Relaxed structures from a DFT study of these cases:
- bulk tetragonal (P4mm) KNbO3; stress-free
- bulk cubic perovskite SrNbO3; stress-free
- a shorted capacitor of tetragonal (P4mm) KNbO3 (001) between NbO2-ended SrNbO3(001) electrodes; 17 cation planes thick, ending in KO, cubic perovskite SrNbO3 strained to fit the film, abrupt single-domain model

They can include metastable forms, forms that only their symmetry keeps from distorting, and reference structures, such as a clean host or a free molecule. Many lattices were held, and may come from another functional. Learned potentials proposed many of the starting structures, and made any amorphous part.

A periodic stack of film and electrode (9 K, 12 Nb, 36 O and 3 Sr atoms), relaxed in r2SCAN+rVV10 with its third lattice vector free:
60
Lattice="3.9696 0 0 0 3.9696 0 0 0 48.5884" pbc="T T T"
O 1.985 0 1.788
O 0 1.985 1.788
Nb 1.985 1.985 1.974
O 1.985 1.985 3.825
K 0 0 3.937
O 1.985 0 5.87
O 0 1.985 5.87
Nb 1.985 1.985 6.027
O 1.985 1.985 7.893
K 0 0 7.984
O 1.985 0 9.929
O 0 1.985 9.929
Nb 1.985 1.985 10.057
O 1.985 1.985 11.946
K 0 0 12.018
O 1.985 0 13.978
O 0 1.985 13.978
Nb 1.985 1.985 14.056
K 0 0 16.025
O 1.985 1.985 15.993
O 1.985 0 18.016
O 0 1.985 18.016
Nb 1.985 1.985 18.02
K 0 0 20.015
O 1.985 1.985 20.04
Nb 1.985 1.985 21.98
O 1.985 0 22.057
O 0 1.985 22.057
K 0 0 24.025
O 1.985 1.985 24.095
Nb 1.985 1.985 25.98
O 1.985 0 26.119
O 0 1.985 26.119
K 0 0 28.06
O 1.985 1.985 28.167
Nb 1.985 1.985 30.023
O 1.985 0 30.206
O 0 1.985 30.206
K 0 0 32.086
O 1.985 1.985 32.275
Nb 1.985 1.985 34.125
O 1.985 0 34.37
O 0 1.985 34.37
Sr 0 0 36.139
O 1.985 1.985 36.273
O 1.985 0 38.302
O 0 1.985 38.302
Nb 1.985 1.985 38.267
Sr 0 0 40.294
O 1.985 1.985 40.296
O 1.985 0 42.291
O 0 1.985 42.291
Nb 1.985 1.985 42.325
O 1.985 1.985 44.318
Sr 0 0 44.449
O 1.985 0 46.217
O 0 1.985 46.217
Nb 1.985 1.985 46.463
O 1.985 1.985 48.312
K 0 0 48.498
